Relaxed structures: BiSAt

In BiSAt, one At atom in 8 was replaced by Br, Te or I. All runs used one cell of 24 atoms, in which the atoms and the lattice relaxed.

Br substituting for At in BiSAt (P21/m), 1 in 8, relaxed in r2SCAN+D3(BJ) (our DFT code):
24
Lattice="-6.7172 0 -6.9941 -8.0342 0 6.9691 0.6585 8.3592 -6.9816" pbc="T T T"
S -7.27 3.168 -8.461
S -7.24 7.314 -8.48
Bi -8.344 5.244 -7.061
Bi -5.101 3.154 -6.899
Bi -12.471 7.314 -6.891
Bi -5.09 7.314 -6.908
S -6.177 1.074 -5.496
S -6.19 5.242 -5.495
Br -9.696 7.314 -5.246
At -2.347 3.106 -4.906
At -9.723 3.163 -4.919
At -2.324 7.314 -4.909
At -11.786 1.044 -2.067
At -4.348 1.025 -2.079
At -11.724 5.244 -2.092
At -4.41 5.225 -2.055
S -7.928 3.102 -1.48
S -7.886 7.314 -1.462
Bi -9.003 1.026 -0.079
Bi -1.619 1.058 -0.068
Bi -8.995 5.211 -0.08
Bi -5.759 3.115 0.083
S -6.848 1.027 1.487
S -6.835 5.195 1.485

Br substituting for At in BiSAt (P21/m), 1 in 8, relaxed in rVV10 (our DFT code):
24
Lattice="-6.8509 0 -6.8416 -8.1521 0 6.7767 0.6506 8.4549 -6.8091" pbc="T T T"
S -7.383 3.218 -8.369
S -7.351 7.398 -8.372
Bi -8.506 5.305 -6.949
Bi -5.211 3.193 -6.696
Bi -12.702 7.398 -6.705
Bi -5.201 7.398 -6.695
S -6.337 1.086 -5.292
S -6.345 5.299 -5.276
Br -9.909 7.398 -5.08
At -9.905 3.183 -4.78
At -2.375 7.398 -4.761
At -2.404 3.159 -4.748
At -4.426 1.026 -2.09
At -11.979 1.06 -2.093
At -11.927 5.315 -2.122
At -4.478 5.282 -2.061
S -8.034 3.123 -1.56
S -7.971 7.398 -1.553
Bi -9.143 5.275 -0.17
Bi -9.156 1.036 -0.14
Bi -1.641 1.066 -0.138
Bi -5.862 3.148 0.113
S -6.996 1.042 1.533
S -6.987 5.256 1.517

Br substituting for At in BiSAt (P21/m), 1 in 8, relaxed in LDA (CP2K):
24
Lattice="-6.5297 0 -6.7756 -7.9291 0 6.8659 0.6997 8.2459 -6.8207" pbc="T T T"
S -7.092 3.128 -8.255
S -7.066 7.215 -8.265
Bi -8.155 5.17 -6.836
Bi -4.912 3.115 -6.685
Bi -4.904 7.215 -6.688
Bi -12.143 7.215 -6.628
S -5.977 1.057 -5.268
S -5.989 5.169 -5.262
Br -9.472 7.215 -4.982
At -9.471 3.115 -4.664
At -2.241 3.07 -4.709
At -2.216 7.215 -4.714
At -4.269 1.01 -2.057
At -11.548 1.032 -1.99
At -11.499 5.174 -2.012
At -4.319 5.152 -2.035
S -7.791 3.056 -1.434
S -7.753 7.215 -1.424
Bi -1.615 1.043 -0.069
Bi -8.855 1.014 -0.016
Bi -8.844 5.142 -0.024
Bi -5.612 3.07 0.136
S -6.688 1.015 1.559
S -6.677 5.127 1.553

Te substituting for At in BiSAt (P21/m), 1 in 8, spin-polarized, relaxed in r2SCAN+D3(BJ) (our DFT code):
24
Lattice="-6.6274 0 -6.9326 -8.03 0 7.0142 0.7013 8.3518 -6.9734" pbc="T T T"
S -7.168 3.113 -8.405
S -7.19 7.308 -8.405
Bi -5.037 3.15 -6.863
Bi -8.313 5.298 -6.935
Bi -12.239 7.308 -6.754
Bi -5.017 7.308 -6.849
S -6.057 1.017 -5.454
S -6.106 5.242 -5.434
Te -9.631 7.308 -4.964
At -2.235 3.132 -4.875
At -2.276 7.308 -4.882
At -9.564 3.131 -4.835
At -4.356 1.04 -2.062
At -4.375 5.214 -2.051
At -11.704 1.05 -2.01
At -11.685 5.224 -2.022
S -7.828 7.308 -1.492
S -7.87 3.151 -1.432
Bi -1.588 1.03 -0.113
Bi -8.916 5.233 -0.072
Bi -9.014 0.966 0.038
Bi -5.738 3.114 0.11
S -6.807 1.022 1.539
S -6.758 5.247 1.52

Te substituting for At in BiSAt (P21/m), 1 in 8, spin-polarized, relaxed in rVV10 (our DFT code):
24
Lattice="-6.8099 0 -6.7781 -8.1815 0 6.7913 0.6858 8.4286 -6.7847" pbc="T T T"
S -7.309 3.152 -8.315
S -7.332 7.375 -8.298
Bi -8.524 5.347 -6.826
Bi -5.198 3.181 -6.643
Bi -12.548 7.375 -6.553
Bi -5.17 7.375 -6.623
S -6.293 1.032 -5.245
S -6.319 5.289 -5.206
Te -9.879 7.375 -4.781
At -9.833 3.144 -4.715
At -2.337 3.178 -4.722
At -2.341 7.375 -4.729
At -4.453 1.046 -2.083
At -11.949 5.275 -2.077
At -4.46 5.264 -2.051
At -11.956 1.057 -2.045
S -7.977 7.375 -1.627
S -7.994 3.169 -1.53
Bi -1.612 1.037 -0.208
Bi -9.107 5.284 -0.201
Bi -9.21 0.975 -0.042
Bi -5.884 3.141 0.142
S -6.978 5.29 1.54
S -7.005 1.032 1.579

Te substituting for At in BiSAt (P21/m), 1 in 8, spin-polarized, relaxed in LDA (CP2K) (doubtful):
24
Lattice="-6.3534 0 -6.7089 -7.9189 0 6.9991 0.7828 8.2406 -6.854" pbc="T T T"
S -6.93 3.068 -8.185
S -6.944 7.211 -8.17
Bi -4.762 3.1 -6.671
Bi -8.035 5.226 -6.663
Bi -4.747 7.211 -6.643
Bi -11.768 7.211 -6.456
S -5.751 1.005 -5.231
S -5.789 5.166 -5.198
At -2.06 3.104 -4.685
Te -9.262 7.211 -4.657
At -2.083 7.211 -4.686
At -9.197 3.076 -4.54
At -4.264 1.022 -2.038
At -4.264 5.153 -2.013
At -11.4 1.028 -1.868
At -11.4 5.159 -1.893
S -7.724 7.211 -1.427
S -7.713 3.112 -1.331
Bi -1.589 1.007 -0.103
Bi -8.725 5.173 0.042
Bi -8.817 0.954 0.191
Bi -5.545 3.08 0.183
S -6.533 5.176 1.623
S -6.571 1.015 1.656

I substituting for At in BiSAt (P21/m), 1 in 8, relaxed in r2SCAN+D3(BJ) (our DFT code):
24
Lattice="-6.7051 0 -7.0086 -8.0744 0 7.0403 0.6847 8.3869 -7.0244" pbc="T T T"
S -7.259 3.156 -8.48
S -7.252 7.339 -8.481
Bi -8.327 5.241 -7.075
Bi -5.083 3.151 -6.935
Bi -12.479 7.339 -6.916
Bi -5.08 7.339 -6.936
S -6.155 1.057 -5.529
S -6.158 5.246 -5.528
I -9.699 7.339 -5.018
At -2.314 3.14 -4.946
At -9.704 3.15 -4.93
At -2.303 7.339 -4.946
At -4.389 1.044 -2.058
At -4.4 5.242 -2.054
At -11.79 1.048 -2.038
At -11.778 5.246 -2.042
S -7.943 3.134 -1.456
S -7.932 7.339 -1.455
Bi -9.011 1.049 -0.051
Bi -1.622 1.051 -0.068
Bi -9.012 5.239 -0.052
Bi -5.767 3.139 0.09
S -6.842 1.044 1.497
S -6.84 5.233 1.495

I substituting for At in BiSAt (P21/m), 1 in 8, relaxed in rVV10 (our DFT code):
24
Lattice="-6.8436 0 -6.8596 -8.1991 0 6.8503 0.6777 8.4799 -6.855" pbc="T T T"
S -7.371 3.195 -8.39
S -7.366 7.42 -8.388
Bi -8.492 5.3 -6.977
Bi -5.193 3.187 -6.731
Bi -12.725 7.42 -6.732
Bi -5.195 7.42 -6.73
S -6.322 1.069 -5.325
S -6.32 5.302 -5.319
I -9.901 7.42 -4.877
At -9.898 3.185 -4.792
At -2.376 3.175 -4.787
At -2.363 7.42 -4.791
At -4.463 1.05 -2.071
At -11.996 1.06 -2.065
At -11.984 5.31 -2.076
At -4.475 5.3 -2.061
S -8.048 3.164 -1.535
S -8.036 7.42 -1.533
Bi -9.169 1.06 -0.122
Bi -1.649 1.064 -0.128
Bi -9.17 5.296 -0.132
Bi -5.871 3.173 0.124
S -6.998 1.058 1.536
S -6.999 5.291 1.53

I substituting for At in BiSAt (P21/m), 1 in 8, relaxed in LDA (CP2K):
24
Lattice="-6.5153 0 -6.7894 -7.9637 0 6.9329 0.7242 8.2727 -6.8611" pbc="T T T"
S -7.079 3.114 -8.273
S -7.075 7.239 -8.272
Bi -8.136 5.171 -6.85
Bi -4.894 3.109 -6.718
Bi -4.893 7.239 -6.717
Bi -12.142 7.239 -6.647
S -5.954 1.041 -5.3
S -5.955 5.172 -5.296
I -9.453 7.239 -4.764
At -9.449 3.108 -4.673
At -2.21 3.096 -4.745
At -2.2 7.239 -4.748
At -11.552 1.036 -1.961
At -4.301 1.027 -2.041
At -11.54 5.177 -1.969
At -4.312 5.169 -2.033
S -7.804 3.09 -1.412
S -7.795 7.239 -1.412
Bi -1.62 1.037 -0.067
Bi -8.86 1.033 0.011
Bi -8.859 5.167 0.005
Bi -5.618 3.096 0.143
S -6.679 1.032 1.565
S -6.678 5.164 1.561
